Relaxed point defects in Zn2In2O5 (R3m)

Each is one defect in a periodic cell, named by the atoms that it adds and removes. Nearby atoms may have rearranged, and its site needn't be the most stable one. Unless it was free, the lattice is the bulk crystal's, which may come from another functional.

One interstitial In atom (In19O45Zn18, charge +2, atomic moments summing to 0.7 μB), loosely relaxed in r2SCAN:
82
Lattice="-10.2987 0 0 -5.1494 8.919 0 -1.7165 -0.991 -11.369" pbc="T T T"
O -12.03 6.966 -11.273
Zn -13.69 1.966 -11.226
Zn -6.907 1.964 -11.159
O -10.283 3.923 -11.215
Zn -5.152 5.01 -11.228
O -8.542 6.961 -11.227
O -5.164 0.847 -10.771
O -7.002 4.03 -10.767
O -13.596 4.051 -10.803
O -11.921 0.915 -10.71
O -8.677 0.929 -10.69
O -15.462 7.063 -10.71
In -12.087 7.018 -9.275
In -10.267 3.878 -9.207
In -8.481 7.006 -9.23
O -6.857 1.991 -8.867
O -3.44 2.015 -8.94
O -5.136 4.937 -8.934
In -5.134 0.916 -8.626
In -12.017 0.989 -8.556
In -13.624 4.036 -8.641
In -6.93 4.022 -8.621
In -15.443 6.942 -8.555
In -8.595 0.974 -8.53
O -11.789 5.108 -8.504
O -10.292 7.705 -8.458
O -8.765 5.102 -8.43
O -10.301 2.103 -8.265
O -13.608 7.851 -8.251
O -6.972 7.866 -8.216
In -10.306 5.988 -6.954
O -5.125 1.112 -6.515
O -13.794 3.942 -6.525
O -6.786 3.913 -6.506
O -8.535 1.018 -6.387
O -12.103 1.052 -6.42
O -15.445 6.833 -6.421
O -10.323 4.061 -6.159
O -11.965 6.828 -6.062
Zn -10.342 2.023 -5.982
O -8.721 6.944 -6.001
Zn -13.696 7.87 -5.979
Zn -6.898 7.898 -5.993
Zn -6.853 1.964 -5.899
Zn -3.423 2.046 -5.829
Zn -5.145 4.936 -5.829
Zn -8.395 4.571 -5.705
Zn -10.231 8.316 -5.681
Zn -12.34 4.826 -5.627
O -6.815 7.954 -4.059
O -10.33 2.009 -4.031
O -6.813 2.02 -3.982
O -13.743 7.892 -4.025
O -3.467 2.073 -3.912
O -8.535 4.849 -3.878
O -5.091 4.883 -3.913
O -10.369 8.033 -3.855
O -12.121 4.878 -3.776
In -8.564 6.941 -3.188
In -8.596 0.983 -3.125
In -1.703 1.006 -3.043
In -10.318 3.916 -2.952
In -12.063 6.944 -2.991
In -5.132 6.938 -3.034
In -5.163 1.04 -2.881
In -6.832 3.934 -2.895
In -3.455 3.952 -2.718
O -10.268 0.021 -2.058
O -3.386 -0.003 -2.125
O -10.277 5.952 -2.147
O -6.854 5.977 -2.114
O -6.957 0.042 -2.008
O -8.588 2.878 -1.996
O -11.987 2.909 -1.804
O -5.186 2.951 -1.755
O -13.766 5.998 -1.809
Zn -3.4 0.094 -0.265
Zn -10.348 5.911 -0.273
Zn -10.153 0.089 -0.18
Zn -6.79 5.926 -0.249
Zn -7.028 0.09 -0.131
Zn -8.587 2.794 -0.114

O in place of one Zn atom (In18O46Zn17, charge +2, atomic moments summing to 1.8 μB), loosely relaxed in r2SCAN:
81
Lattice="-10.2987 0 0 -5.1494 8.919 0 -1.7165 -0.991 -11.369" pbc="T T T"
Zn -8.586 -0.973 -11.284
Zn -10.288 1.982 -11.284
Zn -3.427 2.004 -11.257
Zn -5.137 4.972 -11.259
O -8.585 6.94 -11.08
O -12.025 0.919 -10.842
O -5.245 0.902 -10.802
O -8.559 1.01 -10.826
O -6.994 3.933 -10.803
O -13.642 4.025 -10.826
O -10.258 4.075 -10.78
O -11.895 6.918 -10.779
O -15.53 6.983 -10.843
In -8.522 6.973 -9.058
O -3.486 1.981 -8.959
O -5.184 4.927 -8.964
O -10.306 2.03 -8.906
O -13.697 7.893 -8.916
In -13.723 3.978 -8.653
In -5.174 0.937 -8.645
In -12.032 0.999 -8.647
In -8.62 0.967 -8.647
In -10.233 4.022 -8.616
In -6.924 3.969 -8.647
In -15.465 6.936 -8.648
In -11.934 6.964 -8.618
O -6.892 1.967 -8.373
O -11.994 4.966 -8.32
O -6.911 7.917 -8.335
O -8.552 5.147 -8.196
O -10.12 7.855 -8.191
O -12.064 1.487 -6.586
O -15.065 6.665 -6.582
O -8.686 0.933 -6.464
O -13.79 3.939 -6.474
O -5.123 1.066 -6.44
O -10.252 3.934 -6.422
O -6.788 3.955 -6.44
O -12.029 7 -6.426
Zn -6.895 1.972 -5.987
Zn -12.003 4.964 -5.981
Zn -10.318 1.998 -5.897
Zn -3.47 2.033 -5.895
Zn -8.53 4.714 -5.903
Zn -5.131 4.911 -5.895
Zn -13.733 7.91 -5.894
Zn -10.486 8.098 -5.904
O -8.405 7.046 -5.825
O -7.27 7.698 -5.632
O -6.994 7.857 -4.267
O -6.916 1.952 -4.016
O -3.453 1.989 -3.958
O -12.044 4.941 -4.003
O -8.61 4.894 -3.978
O -5.154 4.934 -3.959
O -10.367 7.931 -3.979
O -10.327 1.982 -3.947
O -13.748 7.905 -3.944
In -8.594 0.983 -2.965
In -5.196 0.986 -2.979
In -6.891 3.924 -2.979
In -8.695 6.87 -3.008
In -1.751 1.096 -2.935
In -10.33 3.945 -2.939
In -3.44 3.959 -2.933
In -12.046 6.916 -2.938
In -5.076 6.854 -2.934
O -10.414 -0.067 -2.086
O -3.401 -0.053 -2.076
O -6.892 5.997 -2.076
O -5.175 2.955 -1.959
O -10.324 5.926 -1.952
O -6.877 -0.016 -1.893
O -12.048 2.991 -1.866
O -8.597 2.963 -1.895
O -13.732 5.906 -1.866
Zn -3.489 0.017 -0.142
Zn -10.248 0.05 -0.143
Zn -6.884 5.895 -0.142
Zn -5.19 2.956 -0.011
Zn -10.264 5.969 -0.001

O in place of one Zn atom (In18O46Zn17, charge -2), loosely relaxed in r2SCAN:
81
Lattice="-10.2987 0 0 -5.1494 8.919 0 -1.7165 -0.991 -11.369" pbc="T T T"
Zn -10.284 1.99 -11.281
Zn -3.451 2.005 -11.289
Zn -8.595 4.921 -11.257
Zn -5.137 4.933 -11.285
Zn -13.72 7.907 -11.29
Zn -10.288 7.897 -11.306
O -12.03 0.933 -10.883
O -5.209 0.993 -10.867
O -15.499 6.953 -10.861
O -8.504 0.999 -10.838
O -6.847 3.861 -10.833
O -13.672 4.008 -10.799
O -10.376 3.996 -10.791
O -12.001 6.857 -10.824
O -8.533 6.943 -10.829
O -10.258 1.969 -9.013
O -3.481 1.99 -9.009
O -8.576 4.914 -8.965
O -5.153 4.934 -8.958
O -13.717 7.916 -8.967
O -10.305 7.921 -8.957
In -12.024 1.014 -8.69
In -5.155 0.97 -8.66
In -8.577 0.966 -8.642
In -13.743 3.949 -8.556
In -10.286 3.928 -8.552
In -6.859 3.948 -8.639
In -15.461 6.934 -8.638
In -12.01 6.927 -8.595
In -8.575 6.917 -8.612
O -6.872 7.953 -8.469
O -6.864 1.964 -8.286
O -12.01 4.94 -8.271
O -12.011 1.724 -6.757
O -15.033 6.703 -6.631
O -9.002 6.683 -6.611
O -8.651 0.955 -6.471
O -5.076 0.953 -6.478
O -6.863 4.025 -6.467
O -12.015 7.053 -6.452
O -13.845 3.935 -6.431
O -10.183 3.928 -6.428
Zn -6.863 1.982 -5.991
Zn -12.013 4.95 -6.015
Zn -10.32 1.961 -5.875
Zn -3.412 1.96 -5.892
Zn -8.561 4.969 -5.855
Zn -5.169 4.989 -5.879
Zn -13.756 7.927 -5.889
Zn -10.276 7.93 -5.893
O -1.74 -0.185 -4.668
O -6.862 7.361 -4.136
O -6.873 1.954 -4.025
O -3.48 2.048 -3.955
O -12.011 4.969 -4.037
O -10.227 2.054 -3.939
O -8.568 4.906 -3.916
O -5.15 4.927 -3.935
O -13.718 7.926 -3.937
O -10.29 7.932 -3.94
In -5.139 0.979 -2.967
In -1.718 1.075 -2.966
In -10.287 3.967 -2.95
In -3.427 3.983 -2.983
In -12.014 6.937 -2.968
In -8.572 0.989 -2.946
In -6.865 3.939 -2.928
In -8.582 6.897 -2.918
In -5.127 6.888 -2.922
O -10.346 -0.03 -2.011
O -5.159 2.939 -1.984
O -10.313 5.93 -1.964
O -6.851 0 -1.91
O -3.377 -0.03 -1.944
O -8.549 2.944 -1.88
O -12.016 3.011 -1.914
O -13.703 5.925 -1.908
O -6.857 5.891 -1.856
Zn -5.151 2.948 -0.053
Zn -10.302 5.932 -0.002
Zn -5.164 8.903 -0.044

O in place of one Zn atom (In18O46Zn17, charge +1, atomic moments summing to 0.9 μB), loosely relaxed in r2SCAN:
81
Lattice="-10.2987 0 0 -5.1494 8.919 0 -1.7165 -0.991 -11.369" pbc="T T T"
Zn -6.895 1.961 -11.366
Zn -11.981 4.978 -11.354
Zn -8.597 -0.972 -11.275
Zn -10.29 1.975 -11.277
Zn -13.703 2.001 -11.243
Zn -15.427 4.978 -11.241
O -8.592 6.932 -11.117
O -12.012 0.916 -10.831
O -5.234 0.891 -10.804
O -8.553 1.012 -10.828
O -6.997 3.933 -10.806
O -13.641 4.023 -10.814
O -10.255 4.073 -10.778
O -11.899 6.922 -10.777
O -15.527 6.986 -10.832
In -8.562 6.948 -9.096
O -3.469 1.976 -8.977
O -5.183 4.933 -8.98
O -10.3 2.018 -8.934
O -13.71 7.906 -8.94
In -5.153 0.933 -8.64
In -12.025 0.983 -8.595
In -8.608 0.975 -8.632
In -13.737 3.969 -8.616
In -10.249 4.002 -8.601
In -6.919 3.98 -8.644
In -15.471 6.938 -8.596
In -11.96 6.969 -8.604
O -6.869 1.974 -8.441
O -12 4.969 -8.378
O -6.95 7.889 -8.424
O -8.567 5.133 -8.217
O -10.135 7.848 -8.207
O -12.033 1.412 -6.57
O -15.117 6.732 -6.567
O -8.643 0.968 -6.465
O -13.783 3.952 -6.479
O -5.118 1.061 -6.444
O -10.268 3.947 -6.42
O -6.799 3.96 -6.447
O -12.034 6.997 -6.423
Zn -6.872 1.982 -5.986
Zn -12.051 4.96 -5.975
Zn -10.326 1.991 -5.895
Zn -3.433 2.043 -5.898
Zn -8.538 4.72 -5.911
Zn -5.121 4.946 -5.898
Zn -13.763 7.925 -5.893
Zn -10.483 8.09 -5.915
O -8.422 7.039 -5.806
O -7.273 7.697 -5.64
O -6.989 7.858 -4.26
O -6.904 1.957 -4.01
O -12.045 4.942 -3.984
O -8.611 4.885 -3.974
O -10.376 7.933 -3.978
O -10.315 1.985 -3.937
O -3.449 1.994 -3.948
O -5.149 4.934 -3.947
O -13.742 7.912 -3.934
In -8.587 0.986 -2.961
In -5.191 0.989 -2.98
In -6.885 3.923 -2.977
In -8.694 6.869 -3.027
In -1.747 1.092 -2.946
In -10.328 3.946 -2.931
In -3.437 3.959 -2.924
In -12.045 6.918 -2.93
In -5.077 6.857 -2.941
O -10.412 -0.066 -2.083
O -3.403 -0.056 -2.082
O -6.895 5.994 -2.082
O -6.873 -0.012 -1.891
O -12.039 2.985 -1.858
O -8.59 2.963 -1.895
O -5.169 2.954 -1.949
O -13.732 5.912 -1.855
O -10.316 5.93 -1.945
Zn -3.497 0.012 -0.15
Zn -10.239 0.051 -0.133
Zn -6.887 5.886 -0.149

O in place of one Zn atom (In18O46Zn17, charge -1, atomic moments summing to 0.9 μB), loosely relaxed in r2SCAN:
81
Lattice="-10.2987 0 0 -5.1494 8.919 0 -1.7165 -0.991 -11.369" pbc="T T T"
Zn -12.021 4.942 -11.351
Zn -10.289 1.986 -11.288
Zn -8.579 4.932 -11.283
Zn -13.718 7.922 -11.292
Zn -10.289 7.903 -11.298
Zn -3.434 2.016 -11.236
Zn -5.122 4.939 -11.239
O -12.021 0.925 -10.858
O -5.2 1.009 -10.871
O -6.852 3.876 -10.856
O -15.503 6.966 -10.858
O -8.508 1.021 -10.847
O -13.66 4.01 -10.766
O -10.357 3.998 -10.824
O -11.997 6.862 -10.838
O -8.526 6.953 -10.843
O -10.272 1.985 -8.983
O -3.457 1.99 -8.958
O -8.568 4.923 -8.981
O -13.707 7.927 -8.98
O -10.307 7.932 -8.977
O -5.155 4.939 -8.949
In -8.582 0.977 -8.652
In -5.146 0.976 -8.654
In -12.011 1.001 -8.643
In -13.738 3.962 -8.551
In -10.284 3.954 -8.586
In -6.861 3.952 -8.647
In -15.44 6.94 -8.632
In -12.005 6.939 -8.593
In -8.585 6.922 -8.634
O -6.867 7.931 -8.429
O -6.862 1.968 -8.298
O -12.005 4.952 -8.266
O -12.002 1.561 -6.653
O -15.013 6.696 -6.621
O -9.036 6.668 -6.636
O -8.654 0.946 -6.477
O -5.073 0.953 -6.473
O -10.184 3.914 -6.451
O -6.86 4.035 -6.472
O -12.006 7.064 -6.453
O -13.833 3.918 -6.428
Zn -6.864 1.979 -6.028
Zn -12.002 4.965 -6.024
Zn -10.292 1.991 -5.892
Zn -3.421 1.976 -5.896
Zn -8.563 4.97 -5.891
Zn -5.161 4.977 -5.893
Zn -13.728 7.921 -5.894
Zn -10.273 7.934 -5.897
O -2.003 -0.288 -4.64
O -6.832 7.372 -4.297
O -6.867 1.961 -4.05
O -12.019 4.961 -4.038
O -10.272 2.013 -3.928
O -3.429 2.013 -3.932
O -8.58 4.929 -3.928
O -5.151 4.959 -3.931
O -13.729 7.924 -3.928
O -10.273 7.913 -3.931
In -8.553 0.996 -2.961
In -5.14 0.972 -2.979
In -6.87 3.937 -2.964
In -10.296 3.959 -2.958
In -3.421 3.984 -2.972
In -12.019 6.934 -2.963
In -1.711 1.131 -2.866
In -8.647 6.857 -2.86
In -5.076 6.872 -2.865
O -3.338 -0.062 -1.974
O -10.375 -0.041 -2.03
O -5.161 2.944 -2.006
O -6.846 0.008 -1.927
O -8.552 2.948 -1.913
O -12.009 3.046 -1.879
O -13.685 5.918 -1.881
O -10.349 5.906 -1.945
O -6.871 5.968 -1.922
Zn -5.146 2.957 -0.058
Zn -5.158 8.912 -0.036

O in place of one In atom (In17O46Zn18, charge +1, atomic moments summing to 1.8 μB), loosely relaxed in r2SCAN:
81
Lattice="-10.2987 0 0 -5.1494 8.919 0 -1.7165 -0.991 -11.369" pbc="T T T"
Zn -8.545 -0.98 -11.329
Zn -11.907 -0.942 -11.293
Zn -6.838 1.946 -11.348
Zn -8.543 4.859 -11.262
Zn -12.016 4.914 -11.228
O -8.582 6.945 -11.237
O -10.289 3.881 -10.872
O -15.33 6.843 -10.87
O -8.583 1.009 -10.801
O -11.994 1.125 -10.85
O -13.805 3.905 -10.777
O -6.763 3.889 -10.841
O -5.1 0.918 -10.719
O -11.913 7.073 -10.73
O -8.569 5.135 -9.203
O -6.988 7.871 -9.236
O -12.008 4.951 -8.953
In -12.025 0.897 -8.687
In -10.209 4.04 -8.684
In -6.947 4.024 -8.672
In -15.57 6.946 -8.7
In -5.095 0.878 -8.596
In -8.592 0.987 -8.639
O -6.817 1.977 -8.588
In -13.749 3.967 -8.625
In -11.924 6.938 -8.603
O -13.74 7.875 -8.627
O -10.332 2.018 -8.377
O -3.42 1.966 -8.352
O -5.184 4.956 -8.311
O -9.891 7.669 -8.333
O -8.726 7.045 -7.75
O -12.032 0.91 -6.48
O -8.586 0.976 -6.451
O -7.024 3.996 -6.486
O -10.32 4.092 -6.52
O -12.068 6.946 -6.476
O -15.55 7.021 -6.499
O -5.227 0.963 -6.447
O -13.686 4.017 -6.434
O -8.773 7.033 -6.314
Zn -10.324 1.982 -6.033
Zn -6.918 2.01 -5.971
Zn -3.422 1.989 -6.017
Zn -5.191 4.99 -6.028
Zn -13.821 7.946 -5.956
Zn -12.034 4.973 -5.888
Zn -8.656 4.843 -5.82
Zn -6.779 8.019 -5.807
Zn -10.576 8.051 -5.776
O -10.325 2.01 -4.044
O -6.866 2.001 -4.008
O -3.441 1.98 -4.038
O -11.987 4.985 -3.95
O -5.193 4.968 -4.04
O -13.751 7.93 -3.989
O -8.606 5.013 -3.916
O -10.321 7.913 -3.897
O -6.891 7.902 -3.903
In -8.593 0.998 -3.011
In -5.164 1.019 -2.979
In -1.708 1.019 -2.979
In -6.853 3.967 -2.969
In -3.452 3.961 -3.043
In -10.319 3.971 -2.924
In -12.034 6.949 -2.892
In -5.152 6.936 -2.931
In -8.602 6.934 -2.843
O -3.439 0.041 -1.967
O -12.05 2.971 -1.952
O -8.581 2.965 -1.998
O -13.751 5.918 -1.985
O -10.279 0.032 -1.909
O -6.868 0.029 -1.926
O -5.127 2.967 -1.94
O -6.845 5.916 -1.868
O -10.322 5.962 -1.825
Zn -8.558 2.973 -0.053
Zn -3.428 0.031 -0.04
Zn -12.007 2.98 -0.006
Zn -3.418 5.899 -0.046

O in place of one In atom (In17O46Zn18, charge +3), loosely relaxed in r2SCAN:
81
Lattice="-10.2987 0 0 -5.1494 8.919 0 -1.7165 -0.991 -11.369" pbc="T T T"
Zn -8.596 -0.972 -11.367
Zn -3.478 1.913 -11.368
Zn -11.999 4.965 -11.289
Zn -10.277 1.955 -11.233
Zn -6.852 1.978 -11.219
O -8.528 6.97 -11.202
O -10.188 3.989 -10.875
O -12.095 0.898 -10.759
O -8.568 0.928 -10.792
O -13.898 3.864 -10.805
O -6.953 4.099 -10.766
O -12.003 7.05 -10.839
O -5.109 0.848 -10.75
O -15.485 6.959 -10.742
O -12.046 4.933 -9.068
O -9.883 7.523 -8.955
O -10.331 1.991 -8.912
O -6.791 2.052 -8.917
O -8.724 5.542 -8.95
In -13.778 3.931 -8.672
In -10.261 4.024 -8.705
In -11.953 6.933 -8.695
In -5.124 0.827 -8.637
In -12.039 0.881 -8.615
In -8.547 1.021 -8.624
In -6.987 4.103 -8.648
In -15.543 6.982 -8.609
O -13.721 7.906 -8.366
O -5.186 4.975 -8.277
O -3.455 1.93 -8.246
O -9.095 6.652 -8.135
O -6.99 7.85 -7.985
O -10.236 4.027 -6.58
O -11.857 6.887 -6.559
O -5.333 0.811 -6.541
O -8.575 1.074 -6.482
O -7.056 3.949 -6.535
O -13.614 4.038 -6.477
O -11.892 1.075 -6.397
O -15.398 6.961 -6.322
Zn -3.33 2.051 -6.024
Zn -5.092 4.967 -6.025
Zn -6.854 7.934 -6.022
Zn -13.667 7.951 -6.029
Zn -6.887 1.999 -5.906
Zn -10.236 2.051 -5.897
Zn -11.954 4.974 -5.893
Zn -8.6 4.963 -5.814
Zn -10.289 7.897 -5.828
O -8.568 6.939 -5.652
O -3.473 2.001 -4.069
O -5.15 4.891 -4.059
O -13.667 7.944 -4.06
O -6.748 8.02 -4.108
O -10.256 2.043 -3.955
O -6.843 2.018 -3.958
O -11.98 4.958 -3.953
O -8.617 4.835 -3.885
O -10.399 7.96 -3.9
In -8.583 6.934 -3.172
In -1.702 1.037 -3.056
In -5.091 6.924 -3.125
In -8.561 1.008 -2.981
In -3.438 3.959 -3.005
In -5.151 1.025 -2.939
In -6.846 3.944 -2.906
In -12.03 6.931 -2.911
In -10.3 3.958 -2.828
O -3.395 -0.011 -2.082
O -6.844 5.991 -2.106
O -10.272 -0.019 -2.028
O -13.765 5.954 -1.968
O -6.895 0.011 -1.929
O -12.049 2.938 -1.942
O -10.304 5.955 -1.863
O -8.566 2.939 -1.828
O -5.108 2.989 -1.84
Zn -10.296 -0.001 -0.086
Zn -6.885 6.029 -0.145
Zn -8.536 8.865 -0.125
Zn -3.493 5.95 -0.024

O in place of one In atom (In17O46Zn18, charge -1), loosely relaxed in r2SCAN:
81
Lattice="-10.2987 0 0 -5.1494 8.919 0 -1.7165 -0.991 -11.369" pbc="T T T"
Zn -6.892 1.911 -11.353
Zn -13.799 7.906 -11.319
Zn -10.319 1.926 -11.229
Zn -3.463 1.983 -11.232
Zn -5.167 4.98 -11.231
Zn -10.412 7.908 -11.215
O -8.461 6.605 -10.95
O -12.037 0.885 -10.752
O -8.544 0.93 -10.752
O -5.217 1.023 -10.838
O -7.001 3.853 -10.791
O -13.689 4.013 -10.815
O -10.342 4.054 -10.846
O -12.173 6.863 -10.812
O -15.513 7.014 -10.739
O -7.957 6.534 -9.593
O -10.202 7.791 -9.101
O -3.458 1.99 -8.913
O -10.293 2.096 -8.941
O -5.219 4.968 -8.943
In -10.232 4.147 -8.729
O -8.528 5.458 -8.718
In -5.096 0.82 -8.635
In -8.604 0.992 -8.598
In -13.772 3.986 -8.632
In -6.97 3.983 -8.649
In -15.655 6.974 -8.557
In -11.983 7 -8.638
In -12.011 1.006 -8.541
O -13.812 7.886 -8.468
O -6.815 1.958 -8.371
O -12.036 4.979 -8.312
O -6.963 8.017 -7.967
O -10.12 4.018 -6.599
O -5.062 0.945 -6.473
O -13.819 3.942 -6.483
O -6.882 4.034 -6.512
O -11.951 7.038 -6.454
O -8.648 1.026 -6.436
O -11.987 1.337 -6.424
O -15.392 6.83 -6.382
Zn -6.846 1.977 -6.033
Zn -12.003 4.997 -6.039
Zn -13.741 7.919 -5.977
Zn -6.899 7.933 -5.978
Zn -10.261 2.112 -5.877
Zn -5.152 4.933 -5.89
Zn -8.542 5.024 -5.904
Zn -10.273 7.939 -5.854
Zn -3.446 2.02 -5.848
O -8.616 6.94 -5.683
O -6.859 1.965 -4.04
O -12.039 4.934 -4.046
O -5.12 4.918 -3.951
O -13.722 7.918 -3.99
O -6.763 8.045 -4.005
O -10.287 2.015 -3.927
O -3.442 1.975 -3.898
O -8.594 4.778 -3.949
O -10.399 8.02 -3.886
In -8.576 6.938 -3.263
In -8.569 0.999 -2.983
In -6.87 3.908 -2.996
In -12.043 6.932 -2.96
In -5.138 6.938 -3.018
In -5.154 0.986 -2.874
In -1.725 0.998 -2.902
In -10.299 3.945 -2.905
In -3.423 3.966 -2.925
O -6.888 5.946 -2.094
O -10.284 -0.011 -1.959
O -10.297 5.943 -2.026
O -6.924 0.016 -1.899
O -12.01 2.991 -1.867
O -5.183 2.965 -1.928
O -13.746 5.946 -1.86
O -3.403 -0.054 -1.839
O -8.552 2.934 -1.834
Zn -6.9 5.673 -0.212
Zn -10.2 0.055 -0.063
Zn -10.351 5.976 -0.089

O in place of one In atom (In17O46Zn18, charge -3), loosely relaxed in r2SCAN:
81
Lattice="-10.2987 0 0 -5.1494 8.919 0 -1.7165 -0.991 -11.369" pbc="T T T"
Zn -11.994 4.973 -11.364
Zn -8.656 -0.968 -11.278
Zn -6.854 1.907 -11.305
Zn -10.233 2.049 -11.286
Zn -3.42 1.975 -11.272
Zn -5.215 4.981 -11.244
O -13.723 3.988 -10.858
O -8.644 7.661 -10.888
O -5.173 0.941 -10.833
O -8.577 0.993 -10.758
O -6.909 3.831 -10.788
O -10.253 4.016 -10.818
O -15.525 7.016 -10.795
O -12.047 6.988 -10.808
O -11.911 1.081 -10.749
O -8.132 6.328 -10.43
O -5.189 4.962 -8.867
O -3.449 1.965 -8.812
O -12 4.969 -8.789
In -5.01 0.683 -8.659
In -13.742 3.974 -8.651
O -13.9 7.865 -8.679
In -11.95 1.029 -8.565
In -8.581 0.977 -8.577
O -6.734 1.839 -8.587
O -10.234 2.16 -8.626
In -6.908 3.894 -8.593
In -10.128 4.227 -8.636
In -15.783 6.959 -8.635
In -12.049 6.988 -8.595
O -10.197 7.654 -8.19
O -7.113 8.012 -8.13
O -8.425 5.084 -8.045
O -13.74 3.969 -6.498
O -8.594 0.979 -6.412
O -5.062 0.968 -6.438
O -12 1.193 -6.39
O -6.692 3.84 -6.398
O -10.391 4.028 -6.417
O -15.471 6.856 -6.442
O -12.174 6.876 -6.407
Zn -10.289 7.823 -6.065
Zn -6.955 7.979 -6.057
Zn -6.772 1.905 -5.965
Zn -8.547 4.988 -6.02
Zn -3.449 2.012 -5.907
Zn -10.279 2.099 -5.905
Zn -5.129 4.94 -5.9
Zn -12.054 4.952 -5.887
Zn -13.828 7.887 -5.915
O -8.583 6.938 -5.629
O -6.874 1.949 -3.978
O -8.587 4.766 -4.008
O -10.491 7.976 -4.017
O -6.719 8.035 -4.023
O -10.28 2.012 -3.939
O -3.438 2.027 -3.945
O -12.055 4.936 -3.911
O -5.105 4.937 -3.942
O -13.741 7.923 -3.945
In -8.593 6.934 -3.376
In -5.177 0.967 -2.996
In -1.708 0.993 -2.97
In -6.866 3.933 -3.002
In -5.154 6.956 -2.968
In -8.576 0.995 -2.949
In -10.288 3.962 -2.921
In -3.438 3.958 -2.882
In -12.033 6.938 -2.922
O -3.47 -0.055 -2.074
O -6.906 5.951 -2.069
O -10.257 5.963 -1.979
O -10.267 0.031 -1.941
O -6.894 0.006 -1.876
O -12.005 2.946 -1.879
O -5.169 2.938 -1.914
O -8.551 2.961 -1.88
O -13.767 5.958 -1.856
Zn -6.83 5.81 -0.154
Zn -3.592 0.014 -0.128
Zn -10.234 0.162 -0.009

O in place of one In atom (In17O46Zn18, charge +2, atomic moments summing to 0.8 μB), loosely relaxed in r2SCAN:
81
Lattice="-10.2987 0 0 -5.1494 8.919 0 -1.7165 -0.991 -11.369" pbc="T T T"
Zn -6.841 1.945 -11.351
Zn -8.538 -0.971 -11.313
Zn -11.926 -0.935 -11.29
Zn -8.546 4.854 -11.255
Zn -12.021 4.931 -11.224
O -8.582 6.957 -11.249
O -11.991 1.103 -10.851
O -10.279 3.875 -10.873
O -15.378 6.869 -10.88
O -8.581 1.014 -10.801
O -13.817 3.911 -10.775
O -6.776 3.902 -10.843
O -5.101 0.928 -10.723
O -11.907 7.076 -10.736
O -7.012 7.866 -9.278
O -8.581 5.124 -9.243
O -12.009 4.951 -8.98
In -12.029 0.898 -8.671
In -10.222 4.036 -8.665
In -6.949 4.022 -8.666
In -15.574 6.954 -8.688
O -13.741 7.868 -8.686
In -5.092 0.873 -8.599
In -8.586 0.983 -8.636
O -6.813 1.979 -8.607
In -13.752 3.973 -8.621
In -11.917 6.938 -8.605
O -10.332 2.011 -8.387
O -3.42 1.969 -8.354
O -9.868 7.656 -8.355
O -5.191 4.965 -8.319
O -8.713 7.026 -7.77
O -12.03 0.895 -6.482
O -8.584 0.969 -6.455
O -5.227 0.955 -6.453
O -7.031 3.997 -6.492
O -10.318 4.092 -6.516
O -15.549 7.036 -6.503
O -12.07 6.951 -6.481
O -13.688 4.023 -6.436
O -8.753 7.033 -6.343
Zn -10.317 1.972 -6.028
Zn -6.914 2.004 -5.973
Zn -3.428 1.989 -6.02
Zn -5.191 4.993 -6.028
Zn -12.037 4.977 -5.879
Zn -13.813 7.949 -5.929
Zn -8.655 4.845 -5.806
Zn -10.562 8.042 -5.779
Zn -6.778 8.016 -5.776
O -10.322 1.996 -4.038
O -6.866 1.999 -4.009
O -3.44 1.982 -4.044
O -5.197 4.975 -4.039
O -13.758 7.935 -3.968
O -11.986 4.987 -3.944
O -8.599 5.014 -3.906
O -10.319 7.908 -3.898
O -6.877 7.896 -3.875
In -8.583 1.002 -3.004
In -5.164 1.018 -2.983
In -1.713 1.027 -2.981
In -6.85 3.961 -2.967
In -3.45 3.962 -3.043
In -10.319 3.971 -2.917
In -12.03 6.949 -2.883
In -5.146 6.927 -2.919
In -8.607 6.932 -2.837
O -3.436 0.042 -1.978
O -8.582 2.964 -1.992
O -13.75 5.919 -1.979
O -10.275 0.039 -1.874
O -6.865 0.027 -1.911
O -12.046 2.97 -1.947
O -5.124 2.968 -1.94
O -6.844 5.907 -1.841
O -10.32 5.959 -1.814
Zn -3.437 0.052 -0.058
Zn -8.538 2.955 -0.055
Zn -12.022 2.986 -0.006
Zn -3.424 5.901 -0.045
